Relaxed structures from a DFT study of one Sb atom on free-standing graphene with a divacancy whose 4 rim atoms each carry one H

They can include metastable forms and reference structures, such as a clean host or a free molecule. Learned potentials proposed many of the starting structures, and made any amorphous part.

A slab (C70H4Sb, net moment 1 μB), relaxed in r2SCAN+rVV10:
75
Lattice="14.7285 0 0 -7.3642 12.7552 0 0 0 14" pbc="T T F"
H 13.686 0.132 5.025
H -6.729 11.965 5.239
C 5.436 12.352 5.322
C 5.49 10.967 5.414
C 6.754 10.248 5.45
C 7.978 10.91 5.461
C 11.657 0.337 5.64
C 6.745 8.842 5.638
C 4.28 10.259 5.623
C 5.517 8.135 5.716
C 7.976 8.146 5.738
C 4.286 8.843 5.717
C 3.06 10.975 5.709
C 3.061 12.391 5.741
C 9.203 0.35 5.845
C 6.756 6.019 5.844
C 5.523 6.727 5.824
C 7.98 6.725 5.809
C 3.065 8.142 5.822
C 1.833 8.856 5.837
C 9.199 8.858 5.802
C -5.543 10.28 5.771
C 1.83 10.269 5.803
C 9.214 1.765 5.857
C 11.682 1.762 5.86
C 7.988 2.475 5.913
C 10.456 2.47 5.867
C 7.986 3.897 5.905
C 10.445 3.894 5.904
C 6.761 4.604 5.918
C 9.214 4.603 5.887
C 11.664 4.608 5.925
C -3.068 6.028 5.901
C 4.298 6.023 5.919
C 9.208 6.02 5.859
C -1.845 6.74 5.919
C 3.071 6.73 5.917
C 10.434 6.735 5.871
C -4.299 8.152 5.867
C -1.851 8.158 5.894
C 0.607 8.152 5.895
C -3.079 8.868 5.881
C -0.619 8.862 5.895
C -3.085 10.294 5.936
C -0.62 10.277 5.909
C 0.607 10.981 5.871
C 0.611 12.401 5.892
C 6.754 0.356 5.965
C 6.759 1.772 5.985
C -1.838 3.903 6.031
C 5.532 3.898 6.014
C 4.306 4.608 6.03
C -0.614 6.032 5.986
C 1.841 6.025 6.01
C 0.61 6.734 5.964
C -4.314 11.012 6.005
C -1.85 10.989 5.966
C -1.842 12.404 6.022
C 5.532 2.485 6.08
C 12.899 2.484 6.104
C -0.611 4.615 6.084
C 4.307 0.347 6.207
C 4.309 1.785 6.249
C 0.618 3.922 6.221
C 3.086 3.909 6.178
C 1.846 4.621 6.152
C -4.272 12.394 6.329
C 3.103 2.513 6.363
C -0.613 1.859 6.459
C 0.597 2.52 6.472
C 1.871 1.831 6.713
H 14.086 0.823 6.751
C 1.961 0.376 6.882
H -6.336 12.602 6.964
Sb 2.159 1.279 8.975

A slab (C70H4Sb, net moment 1 μB), relaxed in r2SCAN+rVV10:
75
Lattice="14.7285 0 0 -7.3642 12.7552 0 0 0 14" pbc="T T F"
C 5.515 6.695 5.836
C 3.039 8.125 5.836
C 5.499 8.103 5.76
C 4.266 8.815 5.76
C 6.728 8.795 5.834
C 4.251 10.225 5.833
H 13.709 0.086 5.88
C 4.286 6.002 5.893
C 6.75 6.001 5.94
C 3.053 6.714 5.893
C 1.82 8.847 5.939
C 6.694 10.187 5.902
C 5.473 10.892 5.901
H -6.781 11.916 5.879
C 4.299 4.599 6.032
C 6.759 4.589 6.037
C 1.831 6.024 6.032
C 7.979 6.713 6.014
C 0.593 8.149 6.037
C 7.968 8.121 6.011
C 1.822 10.267 6.013
C 3.047 10.963 6.009
C 5.532 3.888 6.075
C 7.988 3.88 6.144
C 9.209 6.005 6.139
C 0.599 6.736 6.075
C -0.635 8.859 6.144
C 0.595 10.979 6.136
C 6.749 0.348 6.232
C 9.211 0.339 6.238
C 6.761 1.766 6.203
C 5.537 2.478 6.192
C 7.992 2.469 6.202
C 3.079 3.916 6.197
C 1.85 4.626 6.197
C 9.218 4.587 6.189
C -3.075 6.02 6.234
C -0.624 6.035 6.193
C -1.853 6.739 6.205
C 10.424 6.725 6.198
C -4.314 8.147 6.24
C -1.859 8.157 6.203
C 9.184 8.854 6.219
C -0.638 10.277 6.188
C 0.611 12.391 6.195
C 3.074 12.382 6.218
C 4.309 1.783 6.336
C 9.224 1.755 6.279
C 10.443 3.88 6.305
C -0.612 4.625 6.338
C 11.662 4.606 6.304
C -3.094 8.867 6.28
C 7.871 10.93 6.33
C -1.863 10.985 6.303
C 5.529 12.283 6.33
C -1.844 12.403 6.302
C 11.665 0.318 6.391
C 4.303 0.368 6.411
C 3.097 2.519 6.406
C 10.457 2.454 6.369
C -1.834 3.911 6.412
C 0.631 3.943 6.407
C -5.559 10.262 6.391
C -3.105 10.284 6.369
C 11.687 1.735 6.508
C -4.343 10.99 6.508
C 12.916 2.506 6.638
C -4.289 12.439 6.637
C 1.906 1.852 6.745
C 0.649 2.577 6.745
C 1.965 0.477 6.939
C -0.571 1.942 6.94
H 1.098 0.015 7.356
H -0.538 0.959 7.358
Sb 6.587 11.41 8.24

A slab (C70H4Sb, net moment 1 μB), relaxed in r2SCAN+rVV10:
75
Lattice="14.7285 0 0 -7.3642 12.7552 0 0 0 14" pbc="T T F"
H -6.778 11.942 5.594
C 7.955 10.895 5.831
C 6.752 10.217 5.899
H 13.742 0.113 5.967
C 3.045 8.133 6.017
C 5.509 8.119 5.994
C 7.976 8.123 6.04
C 4.269 8.827 5.961
C 6.741 8.807 5.975
C 4.25 10.231 5.997
C 4.287 6.014 6.122
C 6.751 6.009 6.116
C 3.058 6.722 6.101
C 5.517 6.713 6.066
C 7.979 6.709 6.107
C 0.594 8.152 6.134
C 9.198 8.845 6.111
C 1.822 8.853 6.058
C -5.541 10.267 6.078
C 1.821 10.27 6.07
C 5.491 10.919 6.079
C 0.595 10.984 6.147
C 3.049 10.968 6.063
C 9.203 0.349 6.236
C 6.747 0.354 6.245
C 5.528 3.895 6.246
C 7.983 3.888 6.239
C 4.296 4.607 6.238
C 6.756 4.595 6.193
C 1.834 6.028 6.212
C 9.208 6.008 6.195
C 0.601 6.738 6.207
C 10.429 6.725 6.22
C -4.305 8.145 6.194
C -1.858 8.157 6.206
C -3.088 8.866 6.207
C -0.631 8.861 6.171
C -0.635 10.282 6.185
C 0.605 12.399 6.197
C 3.064 12.397 6.209
C 6.755 1.772 6.264
C 9.217 1.763 6.293
C 5.531 2.484 6.305
C 7.986 2.474 6.26
C 9.214 4.593 6.258
C -3.073 6.022 6.276
C -0.621 6.037 6.297
C -1.85 6.74 6.255
C -3.101 10.291 6.256
C -4.328 11 6.298
C -1.859 10.992 6.257
C 5.507 12.331 6.305
C -1.849 12.407 6.283
C 11.649 0.342 6.355
C 4.295 0.367 6.406
C 4.301 1.783 6.421
C 10.45 2.465 6.389
C 3.076 3.915 6.378
C 10.44 3.889 6.35
C -0.613 4.626 6.45
C 1.847 4.628 6.37
C 11.661 4.608 6.356
C 11.676 1.754 6.514
C 3.086 2.507 6.526
C -1.837 3.913 6.485
C 0.625 3.939 6.541
C -4.304 12.427 6.535
C 12.906 2.507 6.695
C 1.884 1.816 6.811
C 0.633 2.562 6.847
C 1.93 0.427 6.89
C -0.589 1.93 7.029
H -6.316 12.659 7.216
H 14.161 0.947 7.453
Sb 5.905 11.405 8.406

A slab (C70H4Sb, net moment 1 μB), relaxed in r2SCAN+rVV10:
75
Lattice="14.7285 0 0 -7.3642 12.7552 0 0 0 14" pbc="T T F"
H -6.721 11.904 5.039
H 13.73 0.135 5.205
C 7.987 10.867 5.325
C 6.761 10.22 5.405
C 5.505 10.953 5.434
C 5.465 12.345 5.434
C 6.752 8.817 5.611
C -5.529 10.246 5.644
C 4.292 10.243 5.625
C 11.68 0.32 5.746
C 5.523 8.115 5.705
C 7.983 8.119 5.697
C 4.295 8.826 5.705
C 9.208 8.828 5.734
C 3.074 10.961 5.725
C 6.76 5.996 5.828
C 5.527 6.706 5.814
C 7.986 6.7 5.789
C -4.291 8.127 5.835
C 3.072 8.128 5.816
C 1.842 8.841 5.836
C 1.841 10.254 5.801
C 3.079 12.376 5.786
C 6.762 0.338 5.908
C 9.217 0.333 5.857
C 9.227 1.749 5.868
C 6.767 1.753 5.924
C 7.998 2.457 5.888
C 10.465 2.457 5.914
C 7.991 3.876 5.886
C 10.449 3.874 5.943
C 6.764 4.583 5.89
C 9.218 4.582 5.891
C -3.061 6.008 5.944
C 4.301 6.005 5.914
C 9.214 5.997 5.854
C 3.075 6.715 5.914
C 10.442 6.71 5.874
C -1.843 8.136 5.903
C 0.614 8.138 5.91
C -3.071 8.844 5.852
C -0.611 8.846 5.899
C -3.082 10.272 5.873
C -0.613 10.262 5.887
C -4.307 10.98 5.872
C -1.843 10.973 5.911
C 0.617 10.965 5.856
C -1.834 12.386 5.937
C 0.623 12.384 5.87
C 4.308 0.341 6.046
C 11.701 1.751 5.977
C 5.539 2.465 5.995
C 5.535 3.877 5.967
C 4.305 4.588 6.013
C 11.671 4.587 5.997
C 1.846 6.014 6.024
C -1.837 6.72 5.967
C 0.618 6.721 6.003
C 4.31 1.76 6.098
C -0.606 6.013 6.064
C -4.29 12.394 6.12
C 3.095 2.478 6.231
C -1.845 3.883 6.183
C 3.087 3.89 6.157
C -0.601 4.604 6.231
C 1.85 4.608 6.176
C 12.877 2.478 6.301
C 0.632 3.925 6.356
C 1.925 0.38 6.473
C 1.892 1.759 6.48
C 0.655 2.518 6.707
H -6.321 12.591 6.766
H 14.088 0.791 6.927
C -0.651 1.864 6.857
Sb 0.005 2.472 8.961

A slab (C70H4Sb, net moment 1 μB), relaxed in r2SCAN+rVV10:
75
Lattice="14.7285 0 0 -7.3642 12.7552 0 0 0 14" pbc="T T F"
H 13.739 0.114 5.574
C 5.467 12.35 5.821
C 5.483 10.97 5.907
C 5.523 8.125 6.01
C 4.289 8.845 6.039
C 6.748 8.811 6.036
C 4.268 10.257 6
H -6.758 11.973 5.987
C 11.673 0.35 6.077
C 6.768 6.02 6.122
C 5.534 6.719 6.082
C 7.996 6.728 6.129
C 7.987 8.14 6.114
C 3.068 8.15 6.128
C 6.723 10.232 6.1
C 3.058 10.983 6.066
C 3.072 12.403 6.125
C 9.218 0.36 6.219
C 9.234 1.774 6.236
C 8.002 3.9 6.225
C 6.775 4.606 6.198
C 9.234 4.607 6.236
C 4.305 6.025 6.173
C 9.227 6.023 6.207
C 3.078 6.736 6.196
C 1.841 8.866 6.177
C 1.833 10.279 6.152
C 0.611 10.994 6.245
C 6.765 0.365 6.326
C 6.775 1.783 6.307
C 11.703 1.766 6.303
C 8.006 2.485 6.251
C 10.475 2.474 6.277
C 5.548 3.906 6.275
C 10.462 3.901 6.296
C 4.316 4.618 6.285
C 11.682 4.617 6.329
C -3.054 6.035 6.307
C 1.854 6.04 6.313
C 10.448 6.739 6.26
C -1.831 6.752 6.334
C 0.622 6.751 6.321
C -4.287 8.161 6.298
C -1.837 8.168 6.333
C 0.614 8.164 6.266
C -0.612 8.873 6.31
C 9.216 8.868 6.26
C -0.617 10.292 6.321
C 7.937 10.952 6.329
C 0.622 12.409 6.261
C 5.552 2.496 6.359
C -1.817 3.917 6.443
C 3.098 3.93 6.439
C 1.865 4.637 6.447
C -0.602 6.048 6.375
C -3.069 8.879 6.36
C -5.517 10.276 6.397
C -1.84 11.002 6.411
C -1.827 12.418 6.412
C 4.321 0.381 6.54
C 4.326 1.798 6.509
C 12.927 2.498 6.548
C -0.594 4.631 6.475
C -3.078 10.298 6.451
C 3.112 2.526 6.598
C 0.64 3.941 6.58
C -4.307 11.005 6.564
C -4.27 12.445 6.742
C 0.642 2.551 6.845
C 1.913 1.842 6.889
C -0.583 1.892 6.898
C 1.975 0.468 7.067
H 14.134 0.86 7.203
H -6.255 12.75 7.481
Sb 6.919 10.845 8.426

A slab (C70H4Sb, net moment 1 μB), relaxed in r2SCAN+rVV10:
75
Lattice="14.7285 0 0 -7.3642 12.7552 0 0 0 14" pbc="T T F"
H 13.667 0.159 5.537
H -6.7 11.917 5.537
C 6.726 10.212 5.814
C 5.479 10.932 5.815
C 7.957 10.895 5.886
C 5.455 12.34 5.888
C 5.493 8.1 6.028
C 4.266 8.808 6.028
C 6.722 8.809 5.979
C 4.266 10.227 5.98
C 5.5 6.689 6.13
C 3.041 8.108 6.129
C 7.952 8.108 6.113
C 3.044 10.942 6.114
C 11.653 0.299 6.206
C 4.275 5.987 6.206
C 6.731 5.979 6.18
C 3.046 6.697 6.205
C 7.957 6.688 6.182
C 1.811 8.819 6.179
C 9.172 8.823 6.222
C -5.569 10.242 6.203
C 1.812 10.237 6.182
C 3.053 12.356 6.225
C 9.187 0.313 6.306
C 9.199 1.73 6.32
C 7.968 2.438 6.331
C 5.504 3.862 6.339
C 7.964 3.859 6.304
C 4.283 4.574 6.319
C 6.733 4.566 6.267
C 9.187 4.565 6.315
C 1.819 5.997 6.318
C 9.183 5.983 6.274
C 0.591 6.698 6.337
C 10.411 6.697 6.31
C -4.324 8.113 6.303
C -1.875 8.12 6.327
C 0.586 8.115 6.264
C -3.103 8.833 6.317
C -0.642 8.827 6.301
C -0.642 10.24 6.314
C 0.588 10.945 6.274
C 0.593 12.365 6.313
C 6.727 0.319 6.371
C 6.737 1.732 6.382
C 11.681 1.727 6.44
C 5.502 2.443 6.442
C 10.437 2.438 6.361
C 10.421 3.853 6.377
C 11.645 4.563 6.421
C -3.089 5.986 6.368
C -0.637 5.987 6.439
C -1.869 6.701 6.378
C -3.108 10.259 6.359
C -4.347 10.981 6.437
C -1.876 10.952 6.376
C -1.872 12.367 6.423
C 3.057 3.877 6.453
C 1.828 4.587 6.453
C 4.266 0.31 6.603
C 4.283 1.748 6.605
C 3.064 2.481 6.648
C -1.866 3.85 6.601
C 0.615 3.895 6.647
C -0.629 4.584 6.603
C 12.86 2.437 6.743
C -4.321 12.357 6.742
C 1.845 1.82 6.947
C 0.652 2.509 6.946
C 1.952 0.41 7.445
C -0.622 1.897 7.446
Sb 7.259 12.577 8.012
H 2.373 0.507 8.463
H -0.748 2.313 8.463

A slab (C70H4Sb, net moment 1 μB), relaxed in r2SCAN+rVV10:
75
Lattice="14.7285 0 0 -7.3642 12.7552 0 0 0 14" pbc="T T F"
Sb 5.211 11.534 5.032
H 13.698 0.177 7.077
C 5.398 12.406 7.138
H -6.732 11.956 7.239
C 5.482 10.948 7.29
C 6.757 10.257 7.519
C 7.967 10.919 7.53
C 4.251 10.266 7.639
C 11.627 0.384 7.688
C 5.508 8.157 7.84
C 4.269 8.869 7.819
C 6.736 8.856 7.767
C 3.046 10.994 7.761
C 3.048 12.431 7.804
C 7.966 8.163 7.9
C -5.545 10.295 7.882
C 1.823 10.294 7.928
C 9.196 0.375 7.989
C 9.204 1.789 8.041
C 11.668 1.766 8.011
C 6.744 6.044 8.026
C 7.969 6.746 7.999
C 5.513 6.753 7.983
C 3.049 8.17 7.97
C 1.823 8.88 7.989
C 9.193 8.875 7.952
C 0.595 11.006 8.024
C 0.601 12.423 8.045
C 6.744 0.377 8.117
C 6.748 1.798 8.136
C 7.975 2.501 8.095
C 10.439 2.484 8.07
C 7.973 3.917 8.102
C 10.433 3.911 8.116
C 6.747 4.627 8.101
C 9.205 4.621 8.098
C 11.654 4.627 8.127
C -3.079 6.044 8.117
C 4.284 6.048 8.081
C 9.199 6.039 8.065
C -1.854 6.759 8.132
C 3.057 6.755 8.08
C 10.422 6.75 8.082
C -4.31 8.171 8.058
C -1.859 8.176 8.105
C 0.594 8.175 8.082
C -3.09 8.885 8.084
C -0.632 8.882 8.093
C -3.102 10.309 8.126
C -0.634 10.303 8.09
C -4.329 11.016 8.131
C -1.86 11.013 8.144
C 5.524 2.51 8.203
C 12.897 2.5 8.244
C -1.844 3.921 8.201
C 5.521 3.923 8.165
C 4.29 4.636 8.18
C -0.626 6.054 8.187
C 1.831 6.051 8.176
C 0.598 6.76 8.154
C -1.849 12.428 8.161
C 4.293 0.387 8.264
C 4.294 1.803 8.299
C 3.068 3.935 8.289
C -0.621 4.633 8.263
C 1.837 4.643 8.287
C 3.075 2.52 8.386
C 0.609 3.937 8.366
C -4.304 12.441 8.358
C 1.864 1.812 8.594
C -0.625 1.872 8.563
C 0.601 2.532 8.562
C 1.917 0.426 8.677
H 14.081 0.821 8.8
H -6.334 12.645 8.968

A slab (C70H4Sb), relaxed in r2SCAN+rVV10:
75
Lattice="14.7285 0 0 -7.3642 12.7552 0 0 0 14" pbc="T T F"
H 1.368 0.218 5.899
H -0.496 1.294 5.898
H 7.871 11.476 5.88
H 6.003 12.555 5.879
C 1.872 0.481 6.828
C -0.521 1.863 6.827
C 7.886 10.892 6.799
C 5.489 12.276 6.797
C 1.911 1.908 7.042
C 0.695 2.61 7.042
C 6.668 10.144 6.995
C 5.45 10.847 6.994
C 11.66 0.321 7.062
C 11.693 1.752 7.112
C 12.917 2.496 7.083
C -5.554 10.259 7.067
C -4.331 11.003 7.117
C -4.299 12.435 7.085
C 4.285 0.366 7.313
C 10.459 2.464 7.305
C -1.827 3.895 7.313
C 6.715 8.793 7.309
C 9.189 8.859 7.289
C 4.256 10.212 7.308
C -3.097 10.291 7.311
C 3.076 12.388 7.285
C 9.214 0.347 7.39
C 4.314 1.793 7.401
C 9.227 1.762 7.39
C 3.106 2.541 7.356
C 10.451 3.882 7.395
C 0.647 3.961 7.358
C -0.606 4.633 7.404
C 11.669 4.6 7.405
C 7.967 8.121 7.367
C -4.308 8.154 7.395
C -3.089 8.873 7.397
C -1.865 10.992 7.399
C 3.048 10.961 7.365
C -1.852 12.407 7.405
C 6.748 0.355 7.461
C 6.764 1.769 7.499
C 5.534 2.481 7.527
C 7.996 2.472 7.486
C 7.994 3.887 7.527
C 9.22 4.593 7.484
C -3.068 6.022 7.465
C -0.62 6.034 7.532
C 9.213 6.012 7.489
C -1.852 6.743 7.506
C 7.981 6.721 7.503
C 10.43 6.733 7.457
C 5.499 8.111 7.513
C -1.858 8.161 7.495
C 4.273 8.818 7.513
C -0.632 8.867 7.534
C -0.633 10.282 7.489
C 1.828 10.273 7.504
C 0.598 10.986 7.49
C 0.614 12.4 7.454
C 3.089 3.936 7.556
C 5.537 3.899 7.616
C 1.863 4.644 7.558
C 6.763 4.598 7.604
C 6.755 6.01 7.598
C 0.607 6.745 7.622
C 5.523 6.711 7.642
C 3.049 8.14 7.644
C 0.599 8.157 7.611
C 1.826 8.856 7.602
C 4.314 4.616 7.665
C 1.839 6.045 7.669
C 4.298 6.022 7.71
C 3.065 6.734 7.712
Sb 7.357 12.745 8.121

A slab (C70H4Sb, net moment 1 μB), relaxed in r2SCAN+rVV10:
75
Lattice="14.7285 0 0 -7.3642 12.7552 0 0 0 14" pbc="T T F"
H -6.858 11.923 5.345
C 4.268 8.828 5.649
C 7.917 10.893 5.646
C 3.058 6.732 5.745
C 3.044 8.139 5.663
C 5.5 8.12 5.734
C 1.816 8.858 5.68
C 4.249 10.237 5.685
C 1.812 10.271 5.689
C 0.59 10.985 5.732
C 3.041 10.971 5.726
C 9.203 0.35 5.83
C 6.75 0.359 5.804
C 6.762 1.774 5.838
C 5.53 3.898 5.849
C 6.759 4.599 5.837
C 4.287 6.022 5.771
C 6.75 6.011 5.812
C 5.514 6.716 5.759
C 7.975 6.713 5.845
C 7.965 8.13 5.831
C 0.589 8.159 5.757
C 6.728 8.813 5.797
C -0.636 8.868 5.786
C 6.717 10.218 5.777
C -5.565 10.275 5.822
C -0.64 10.284 5.769
C -1.865 10.998 5.831
C -1.848 12.411 5.839
C 0.607 12.403 5.768
H -0.449 0.911 5.907
C 9.218 1.763 5.914
C 5.537 2.489 5.873
C 7.992 2.474 5.872
C 7.986 3.892 5.883
C 4.3 4.612 5.855
C 9.212 4.596 5.935
C 1.832 6.044 5.859
C 9.204 6.011 5.913
C -1.857 6.747 5.937
C 0.6 6.746 5.856
C 10.425 6.733 5.941
C -4.312 8.151 5.908
C -1.866 8.161 5.856
C -3.095 8.87 5.867
C 9.184 8.853 5.874
C -3.106 10.298 5.868
C 5.46 10.917 5.864
C -4.33 11.009 5.931
C 3.06 12.386 5.852
C 4.301 0.372 5.957
C 4.311 1.79 5.967
C 10.454 2.463 6.036
C 3.083 3.925 5.988
C 10.443 3.886 6.024
C 1.85 4.648 6.03
C -3.077 6.03 5.99
C -0.623 6.042 5.968
C 11.653 0.303 6.115
C 3.103 2.519 6.08
C -0.606 4.64 6.135
C 11.658 4.611 6.071
C -4.293 12.433 6.105
C 11.68 1.752 6.172
C -1.844 3.911 6.186
C 0.637 3.98 6.234
C 12.887 2.502 6.272
C 5.419 12.237 6.264
C 1.941 0.446 6.446
C -0.561 1.843 6.431
C 1.908 1.825 6.354
C 0.67 2.584 6.505
H 6.275 12.566 6.807
H -6.287 12.695 6.833
Sb -0.127 1.837 8.655

A slab (C70H4Sb, net moment 1 μB), relaxed in r2SCAN+rVV10:
75
Lattice="14.7285 0 0 -7.3642 12.7552 0 0 0 14" pbc="T T F"
H 8.153 10.29 5.471
Sb 1.251 0.071 5.814
C 8.053 10.796 6.449
H 13.66 0.187 6.775
C 6.716 10.275 6.973
C 5.492 10.997 7.112
C 5.417 12.399 7.082
C -5.505 10.252 7.225
C 6.727 8.891 7.267
C 7.964 8.163 7.371
C 9.202 8.864 7.436
C 4.273 10.295 7.389
C 11.648 0.376 7.453
C 7.962 6.764 7.544
C 5.505 8.185 7.469
C 4.275 8.89 7.498
C -4.345 10.992 7.475
C 3.05 11.014 7.5
C -4.351 12.447 7.532
C 3.044 12.431 7.535
C 4.265 0.404 7.603
C 6.723 0.392 7.632
C 9.187 0.385 7.621
C 6.732 6.055 7.605
C 5.509 6.772 7.602
C 3.048 8.191 7.647
C -3.103 10.305 7.631
C 1.819 10.314 7.606
C -1.875 11.021 7.641
C 0.59 11.023 7.639
C -1.874 12.445 7.6
C 0.59 12.437 7.629
C 6.731 1.807 7.66
C 9.196 1.803 7.651
C 11.668 1.794 7.711
C 5.502 2.515 7.724
C 7.967 2.512 7.665
C 10.438 2.502 7.715
C 5.506 3.936 7.74
C 7.965 3.927 7.682
C 6.734 4.639 7.679
C 9.196 4.633 7.71
C 4.281 6.069 7.72
C 9.192 6.052 7.664
C 3.053 6.78 7.746
C 10.416 6.758 7.717
C -4.313 8.172 7.656
C -3.093 8.892 7.69
C -0.639 8.901 7.744
C 1.821 8.899 7.672
C -0.646 10.319 7.679
C 4.273 1.807 7.751
C 10.425 3.926 7.768
C 11.649 4.643 7.823
C 4.28 4.653 7.791
C -3.083 6.058 7.802
C -1.859 6.775 7.83
C -1.861 8.191 7.765
C 0.593 8.197 7.765
C 1.791 0.404 7.931
C 3.041 2.532 7.923
C -1.851 3.946 7.923
C 3.054 3.956 7.907
C -0.631 6.078 7.902
C 1.829 6.082 7.86
C 0.597 6.785 7.856
C 12.89 2.52 7.959
C -0.628 4.662 7.986
C 1.833 4.671 7.958
C 1.837 1.849 8.111
C 0.608 3.974 8.064
C -0.62 1.895 8.241
C 0.607 2.568 8.214
H 14.102 0.846 8.477
H -6.277 12.585 8.529
